Relaxed structures from a DFT study of these cases:
- solid Zn(ptac)2(CH4O)2 (CH4O has SMILES CO); molecular crystal, 1 formula unit per primitive cell
- gaseous Zn(ptac)2(CH4O)2 (CH4O has SMILES CO); 1 formula unit per primitive cell

They can include metastable forms, forms that only their symmetry keeps from distorting, and reference structures, such as a clean host or a free molecule. Many lattices were held, and may come from another functional.

The crystal (ZnC18H28O6F6), relaxed in rev-vdW-DF2 with the lattice free:
{"group": "P-1", "cell": {"a": 5.407, "b": 8.72, "c": 11.998, "alpha": 78.57, "beta": 81.41, "gamma": 88.53}, "sites": [["C", "2i", 0.0857, 0.0969, 0.7117], ["C", "2i", 0.0905, 0.0074, 0.2205], ["C", "2i", 0.1738, 0.3718, 0.1085], ["C", "2i", 0.1812, 0.2255, 0.7659], ["C", "2i", 0.1994, 0.1333, 0.257], ["C", "2i", 0.268, 0.6726, 0.4932], ["C", "2i", 0.3583, 0.2563, 0.1674], ["C", "2i", 0.4761, 0.8163, 0.9243], ["C", "2i", 0.4797, 0.6542, 0.7721], ["F", "2i", 0.072, 0.2237, 0.8764], ["F", "2i", 0.1392, 0.3702, 0.7033], ["F", "2i", 0.4336, 0.2137, 0.7673], ["H", "2i", 0.0466, 0.3122, 0.0673], ["H", "2i", 0.062, 0.4324, 0.1709], ["H", "2i", 0.0832, 0.6453, 0.5446], ["H", "2i", 0.1466, 0.9931, 0.1323], ["H", "2i", 0.2713, 0.6395, 0.4089], ["H", "2i", 0.2806, 0.4603, 0.0414], ["H", "2i", 0.3479, 0.7325, 0.7267], ["H", "2i", 0.3484, 0.9045, 0.8855], ["H", "2i", 0.3612, 0.7237, 0.984], ["H", "2i", 0.3723, 0.5627, 0.8361], ["H", "2i", 0.4034, 0.4023, 0.2912], ["H", "2i", 0.4115, 0.6067, 0.5387], ["H", "2i", 0.4138, 0.1298, 0.0235], ["H", "2i", 0.4845, 0.8642, 0.4461], ["O", "2i", 0.1646, 0.1537, 0.36], ["O", "2i", 0.1868, 0.1047, 0.6067], ["O", "2i", 0.3082, 0.838, 0.4803], ["Zn", "1b", 0, 0, 0.5]]}

A free molecule (18 C, 6 F, 28 H, 6 O and 1 Zn atoms), relaxed in rev-vdW-DF2:
59
pbc="F F F"
H -0.148 -2.854 3.376
H 0.168 2.895 -3.348
H -1.012 2.148 1.098
H 1.013 -2.12 -1.133
H -0.343 1.097 3.116
H 0.182 2.823 3.059
H 1.329 1.511 2.623
H 0.248 -1.074 -3.115
H -0.25 -2.807 -3.046
H -1.396 -1.513 -2.558
H -2.547 -0.81 4.502
H -1.823 -2.418 4.764
H -3.592 -2.237 4.717
H -3.724 -4.023 2.873
H -1.951 -4.198 2.912
H -2.775 -3.826 1.376
H -4.811 -1.802 2.593
H -3.935 -1.547 1.055
H -3.847 -0.321 2.332
H 2.476 0.803 -4.553
H 1.804 2.439 -4.773
H 3.567 2.195 -4.765
H 3.792 3.947 -2.895
H 2.025 4.179 -2.891
H 2.87 3.752 -1.38
H 4.812 1.686 -2.673
H 3.958 1.43 -1.123
H 3.805 0.233 -2.421
F 3.082 -3.028 1.76
F 2.097 -3.264 3.708
F 3.181 -1.412 3.248
F -3.013 3.142 -1.652
F -2.07 3.385 -3.619
F -3.207 1.563 -3.169
O 1.402 -0.885 1.178
O -1.395 0.928 -1.157
O -1.485 -0.716 1.207
O 1.483 0.697 -1.226
C -0.134 -2.107 2.586
C 0.148 2.136 -2.57
C 1.108 -1.723 2.098
C -1.096 1.778 -2.065
C -1.378 -1.592 2.12
C 1.384 1.581 -2.132
O -0.07 1.907 1.187
O 0.063 -1.897 -1.181
C 2.364 -2.367 2.715
C -2.344 2.476 -2.639
C 0.282 1.834 2.586
C -0.345 -1.822 -2.565
C -2.649 -1.883 4.273
C -2.78 -3.633 2.46
C -3.887 -1.404 2.144
C 2.62 1.867 -4.307
C 2.845 3.58 -2.467
C 3.885 1.31 -2.213
C -2.676 -2.122 2.75
C 2.686 2.078 -2.782
Zn 0.002 0.006 0.004

A free molecule (18 C, 6 F, 28 H, 6 O and 1 Zn atoms), relaxed in rev-vdW-DF2:
59
pbc="F F F"
H -0.103 -3.011 3.26
H 0.185 2.935 -3.283
H -0.898 2.215 1.225
H 1.01 -1.984 -1.214
H 1.348 1.422 2.818
H -0.36 1.062 3.224
H 0.239 2.765 3.257
H -0.024 -0.929 -3.062
H -0.444 -2.682 -2.983
H -1.572 -1.447 -2.329
H -1.939 -2.957 4.59
H -2.019 -4.168 3.277
H -3.509 -3.593 4.053
H -2.971 -3.518 0.986
H -3.609 -1.87 0.728
H -4.469 -3.007 1.81
H -4.387 -1.284 3.678
H -3.524 -0.15 2.598
H -2.832 -0.578 4.191
H 2.094 4.154 -2.968
H 2.987 3.755 -1.477
H 3.851 3.862 -3.034
H 4.807 1.581 -2.768
H 4.011 1.409 -1.177
H 3.769 0.171 -2.422
H 2.371 0.705 -4.517
H 1.735 2.35 -4.769
H 3.489 2.056 -4.826
F 3.129 -3.05 1.615
F 2.137 -3.484 3.524
F 3.224 -1.596 3.261
F -2.916 3.329 -1.459
F -2.042 3.513 -3.465
F -3.222 1.737 -2.944
O 1.45 -0.873 1.233
O -1.358 1.072 -0.991
O -1.423 -0.679 1.288
O 1.509 0.74 -1.164
C -0.091 -2.201 2.539
C 0.169 2.194 -2.488
C 1.155 -1.784 2.076
C -1.065 1.894 -1.925
C -1.326 -1.635 2.124
C 1.403 1.605 -2.087
O 0.03 1.931 1.342
O 0.053 -1.803 -1.143
C 2.409 -2.49 2.63
C -2.309 2.627 -2.462
C 0.318 1.791 2.752
C -0.518 -1.713 -2.467
C -2.511 -3.282 3.706
C -3.477 -2.668 1.472
C -3.394 -0.964 3.324
C 2.911 3.544 -2.555
C 3.889 1.252 -2.258
C 2.554 1.773 -4.318
C -2.662 -2.157 2.677
C 2.692 2.037 -2.805
Zn 0.047 0.077 0.102
